Tetragonal V5Pt3 from first principles

V5Pt3 was modelled from Ti5Pt3 (P-4m2; itself a constructed crystal) by replacing Ti by V.

Structure relaxed by r2SCAN in the program VASP. Also run on that structure: RPA@r2SCAN (VASP). Relaxed separately: the machine-learned potential PET-MAD-S 1.6.

Computing times, on virtual CPUs of a shared AMD EPYC server
Method | k-points | One run
r2SCAN (VASP) | 8×8×7 | not given
r2SCAN (GPAW) | 8×8×7 | 5 min on 8 CPUs
RPA@r2SCAN (VASP) | n/a | not given
PET-MAD-S 1.6 | n/a | under 1 s on 1 CPU
One run is the wall time to compute the 8-atom cell from scratch, at fixed geometry with those k-points, plus any analysis of its bands, orbitals and charges, which differs between methods. The RPA's time for a cell covers about twenty starts of its program, on the primitive cell and several k-meshes, which count as one run.

The RPA's numerical error is about 5 meV per atom in a crystal with a clear gap and 15 in one without, or at times three times that, so it doesn't resolve smaller differences. The density of states is a broadened average over interpolated bands, and can be 20% or more from the value at the Fermi level itself.

The crystal is tetragonal, P-4m2 (No. 115), with a = 4.743 Å, c = 4.979 Å. Its sites are V 1a (0, 0, 0), 4k (0.250, 1/2, 0.272); Pt 1d (0, 0, 1/2), 2g (1/2, 0, 0.219).

Property | r2SCAN | RPA@r2SCAN | PET-MAD-S 1.6
Formation energy (eV/atom) | −0.482 | −0.474 | −0.492
Volume per atom (Å³) | 14.00 | n/a | 13.98
Bulk modulus (GPa) | n/a | n/a | 223
Density of states at E_F (states/eV per atom) | 1.37 | n/a | n/a

It has no band gap in r2SCAN, and the states at the Fermi level are mainly V d.

At 0 K, PET-MAD-S 1.6 finds no imaginary vibration in a supercell of 64 atoms.